Relaxed point defects in Pd16B3 (C2/c)

Each is one defect in a periodic cell, named by the atoms that it adds and removes. Nearby atoms may have rearranged, and its site needn't be the most stable one. Unless it was free, the lattice is the bulk crystal's, which may come from another functional.

One interstitial N atom (B12NPd64), relaxed in LDA with the lattice free:
77
Lattice="-7.951 -3.9939 0.0042 -3.9627 3.9893 -7.9892 -3.9739 -11.9641 -7.9817" pbc="T T T"
Pd -12.87 -10.989 -13.964
Pd -8.945 -7.009 -14.012
Pd -10.916 -8.973 -13.941
Pd -6.89 -6.975 -12.14
Pd -12.861 -12.954 -11.989
Pd -10.918 -10.98 -12.042
Pd -12.89 -9.048 -12.024
Pd -9.011 -8.993 -11.999
B -6.996 -9.041 -12.025
B -12.852 -7.039 -11.985
Pd -10.845 -6.984 -12.006
Pd -9.062 -4.862 -12.042
Pd -6.977 -3.016 -12.009
N -7.955 -5.94 -10.974
Pd -10.919 -13.034 -9.987
B -10.934 -11.004 -9.992
Pd -8.902 -10.966 -9.995
Pd -10.983 -8.959 -9.992
Pd -6.976 -8.986 -9.986
Pd -9.026 -7.113 -9.956
Pd -5.023 -6.973 -10.025
Pd -10.906 -5.028 -9.961
B -10.915 -2.982 -9.959
Pd -8.875 -2.97 -9.966
Pd -4.976 -10.99 -9.946
Pd -12.859 -6.943 -9.937
Pd -6.814 -4.858 -9.939
Pd -6.927 -1.002 -9.94
Pd -4.98 -8.962 -8.139
Pd -11.009 -14.959 -7.981
Pd -8.98 -12.93 -7.995
B -6.901 -12.907 -7.979
Pd -6.954 -10.889 -8.001
Pd -8.979 -9.08 -7.985
Pd -11.004 -6.996 -7.954
Pd -6.934 -6.993 -8
Pd -8.942 -4.976 -7.977
Pd -4.867 -4.968 -7.964
Pd -6.9 -2.894 -7.96
Pd -8.923 -1.083 -7.99
Pd -4.934 -0.986 -8.033
B -8.987 0.934 -8.017
Pd -6.902 0.955 -7.989
Pd -4.88 2.986 -7.995
Pd -10.951 -10.98 -7.944
B -9.003 -7.069 -7.857
Pd -10.914 -3.011 -7.921
B -6.868 -4.905 -7.84
B -4.997 -8.954 -6.153
Pd -10.901 -1.022 -6.069
Pd -10.91 -12.959 -6.029
Pd -8.941 -10.981 -6.039
Pd -10.917 -8.983 -6.019
Pd -7.034 -8.955 -6.033
Pd -4.996 -6.907 -6.023
Pd -10.869 -5.008 -5.993
Pd -8.92 -3.007 -6.035
Pd -4.956 -3.048 -5.965
Pd -6.982 -1.011 -5.987
B -4.95 -1.004 -5.985
Pd -4.957 1.041 -5.999
Pd -8.95 -6.983 -5.877
Pd -6.971 -4.978 -5.865
Pd -8.888 -8.945 -3.972
Pd -6.975 -6.953 -4.022
Pd -8.954 -5.072 -3.953
Pd -5.03 -5 -3.972
B -3.018 -4.921 -3.99
B -8.872 -3.068 -3.997
Pd -6.868 -2.996 -3.978
Pd -2.991 -2.914 -3.98
Pd -3.012 0.898 -4.012
Pd -4.976 -1.007 -3.938
Pd -6.95 -4.935 -1.98
Pd -4.954 -3.01 -2.047
Pd -1.036 -2.989 -1.982
Pd -2.989 -1.003 -2.03
